Relaxed structures: P-3m1 MgCl2(0001) on P42/mnm ZnF2(100)

5 cells of MgCl2(0001) on 4 of ZnF2(100), with [1-100] along [001]; the film is strained by +3.6% and +0.1% in the plane and −1.1% along its normal. The learned potential PET-MAD placed the film on the substrate, for up to three pairs of terminations. DFT then relaxed up to 6 Å on each side of the interface, with the rest of the substrate held and the rest of the film rigid, and the same atoms of each slab alone.

The interface (40 Cl, 64 F, 20 Mg and 32 Zn atoms), relaxed in r2SCAN+rVV10:
156
Lattice="-6.264 0 0 -3.132 -9.3659 0 0 0 56" pbc="T T F"
F -6.267 -7.641 7.515
F -3.135 -7.641 7.515
F -6.267 -2.958 7.515
F -3.135 -2.958 7.515
Zn -7.832 -7.06 8.488
Zn -4.7 -7.06 8.488
Zn -4.7 -2.377 8.488
Zn -1.568 -2.377 8.488
F -6.265 -5.996 9.364
F -3.133 -5.996 9.364
F -6.265 -1.313 9.364
F -3.133 -1.313 9.364
F -7.829 -8.393 9.978
F -4.697 -8.393 9.978
F -4.697 -3.709 9.978
F -1.565 -3.709 9.978
Zn -6.263 -9.36 10.863
Zn -3.131 -9.36 10.863
Zn -6.263 -4.677 10.863
Zn -3.131 -4.677 10.863
F -7.829 -5.619 11.766
F -4.696 -5.619 11.766
F -4.696 -0.935 11.766
F -1.564 -0.935 11.766
F -6.264 -7.956 12.301
F -3.132 -7.956 12.301
F -6.264 -3.273 12.301
F -3.132 -3.273 12.301
Zn -7.83 -7.024 13.208
Zn -4.698 -7.024 13.208
Zn -4.698 -2.341 13.208
Zn -1.566 -2.341 13.208
F -6.264 -6.101 14.131
F -3.132 -6.101 14.131
F -6.264 -1.418 14.131
F -3.132 -1.418 14.131
F -7.83 -8.443 14.626
F -4.698 -8.443 14.626
F -4.698 -3.76 14.626
F -1.566 -3.76 14.626
Zn -6.264 -4.683 15.549
Zn -3.132 -4.683 15.549
Zn -3.132 0 15.549
Zn 0 0 15.549
F -7.83 -5.606 16.472
F -4.698 -5.606 16.472
F -4.698 -0.923 16.472
F -1.566 -0.923 16.472
F -6.264 -7.948 16.967
F -3.132 -7.948 16.967
F -6.264 -3.265 16.967
F -3.132 -3.265 16.967
Zn -7.83 -7.024 17.891
Zn -4.698 -7.024 17.891
Zn -4.698 -2.341 17.891
Zn -1.566 -2.341 17.891
F -6.264 -6.101 18.814
F -3.132 -6.101 18.814
F -6.264 -1.418 18.814
F -3.132 -1.418 18.814
F -7.83 -8.443 19.309
F -4.698 -8.443 19.309
F -4.698 -3.76 19.309
F -1.566 -3.76 19.309
Zn -6.264 -4.683 20.232
Zn -3.132 -4.683 20.232
Zn -3.132 0 20.232
Zn 0 0 20.232
F -7.829 -5.628 21.125
F -4.699 -5.628 21.124
F -4.698 -0.946 21.124
F -1.566 -0.945 21.125
F -6.265 -7.979 21.689
F -3.131 -7.978 21.687
F -6.265 -3.294 21.687
F -3.131 -3.297 21.69
Zn -7.83 -7.016 22.573
Zn -4.698 -7.017 22.571
Zn -4.698 -2.334 22.571
Zn -1.566 -2.333 22.573
F -6.263 -6.021 23.428
F -3.133 -6.015 23.417
F -6.264 -1.335 23.422
F -3.132 -1.335 23.424
F -7.834 -8.287 24.112
F -4.694 -8.286 24.11
F -4.703 -3.605 24.11
F -1.561 -3.602 24.114
Zn -6.263 -4.728 24.938
Zn -3.131 -4.711 24.918
Zn -6.264 -0.044 24.929
Zn -3.132 -0.027 24.925
F -7.84 -5.367 25.857
F -4.687 -5.35 25.869
F -4.692 -0.674 25.864
F -1.572 -0.673 25.86
Cl -6.282 -8.485 28.391
Cl -3.156 -6.645 28.414
Cl -6.292 -4.723 28.445
Cl -3.147 -2.888 28.385
Cl -6.295 -1.012 28.462
Mg -4.197 -1.007 29.744
Mg -4.195 -8.496 29.776
Mg -7.333 -6.623 29.755
Mg -4.193 -4.752 29.751
Mg -1.068 -2.874 29.794
Cl -8.356 -8.494 31.113
Cl -5.242 -6.625 31.107
Cl -2.115 -4.754 31.114
Cl -5.219 -2.879 31.119
Cl -2.126 -1.001 31.114
Cl -4.263 -8.496 34.199
Cl -7.395 -6.623 34.199
Cl -4.263 -4.75 34.199
Cl -1.131 -2.877 34.199
Cl -4.263 -1.004 34.199
Mg -8.436 -8.497 35.541
Mg -5.304 -6.623 35.541
Mg -2.172 -4.75 35.541
Mg -5.304 -2.877 35.541
Mg -2.172 -1.004 35.541
Cl -6.345 -8.497 36.882
Cl -3.213 -6.624 36.882
Cl -6.345 -4.751 36.882
Cl -3.213 -2.877 36.882
Cl -6.345 -1.004 36.882
Cl -4.263 -8.496 39.982
Cl -7.395 -6.623 39.982
Cl -4.263 -4.75 39.982
Cl -1.131 -2.877 39.982
Cl -4.263 -1.004 39.982
Mg -8.436 -8.497 41.324
Mg -5.304 -6.623 41.324
Mg -2.172 -4.75 41.324
Mg -5.304 -2.877 41.324
Mg -2.172 -1.004 41.324
Cl -6.345 -8.497 42.665
Cl -3.213 -6.624 42.665
Cl -6.345 -4.751 42.665
Cl -3.213 -2.877 42.665
Cl -6.345 -1.004 42.665
Cl -4.23 -8.498 45.748
Cl -7.362 -6.624 45.748
Cl -4.23 -4.751 45.748
Cl -1.097 -2.878 45.748
Cl -4.23 -1.005 45.748
Mg -8.403 -8.499 47.089
Mg -5.271 -6.625 47.089
Mg -2.139 -4.752 47.089
Mg -5.271 -2.879 47.089
Mg -2.139 -1.006 47.089
Cl -6.31 -8.498 48.441
Cl -3.178 -6.624 48.441
Cl -6.31 -4.751 48.441
Cl -3.178 -2.878 48.441
Cl -6.31 -1.005 48.441

The strained slab of P-3m1 MgCl2(0001) alone (40 Cl and 20 Mg atoms), relaxed in r2SCAN+rVV10:
60
Lattice="-6.264 0 0 -3.132 -9.3659 0 0 0 33.6" pbc="T T F"
Cl -6.28 -8.513 6.775
Cl -3.147 -6.637 6.773
Cl -6.281 -4.765 6.773
Cl -3.146 -2.889 6.773
Cl -6.28 -1.017 6.775
Mg -4.19 -8.507 8.126
Mg -7.322 -6.635 8.125
Mg -4.19 -4.76 8.121
Mg -1.059 -2.889 8.125
Mg -4.194 -1.016 8.129
Cl -8.361 -8.509 9.467
Cl -5.228 -6.635 9.466
Cl -2.098 -4.763 9.463
Cl -5.229 -2.89 9.466
Cl -2.098 -1.02 9.468
Cl -4.251 -8.509 12.585
Cl -7.383 -6.636 12.585
Cl -4.251 -4.763 12.585
Cl -1.119 -2.889 12.585
Cl -4.251 -1.016 12.585
Mg -8.423 -8.509 13.927
Mg -5.291 -6.636 13.927
Mg -2.159 -4.763 13.927
Mg -5.291 -2.89 13.927
Mg -2.159 -1.016 13.927
Cl -6.333 -8.509 15.267
Cl -3.201 -6.636 15.267
Cl -6.333 -4.763 15.267
Cl -3.201 -2.89 15.267
Cl -6.333 -1.017 15.267
Cl -4.251 -8.509 18.368
Cl -7.383 -6.636 18.368
Cl -4.251 -4.763 18.368
Cl -1.119 -2.889 18.368
Cl -4.251 -1.016 18.368
Mg -8.423 -8.509 19.71
Mg -5.291 -6.636 19.71
Mg -2.159 -4.763 19.71
Mg -5.291 -2.89 19.71
Mg -2.159 -1.016 19.71
Cl -6.333 -8.509 21.05
Cl -3.201 -6.636 21.05
Cl -6.333 -4.763 21.05
Cl -3.201 -2.89 21.05
Cl -6.333 -1.017 21.05
Cl -4.217 -8.51 24.134
Cl -7.349 -6.637 24.134
Cl -4.217 -4.764 24.134
Cl -1.085 -2.89 24.134
Cl -4.217 -1.017 24.134
Mg -8.391 -8.511 25.474
Mg -5.259 -6.638 25.474
Mg -2.127 -4.765 25.474
Mg -5.259 -2.892 25.474
Mg -2.127 -1.018 25.474
Cl -6.298 -8.51 26.827
Cl -3.166 -6.637 26.827
Cl -6.298 -4.764 26.827
Cl -3.166 -2.89 26.827
Cl -6.298 -1.017 26.827
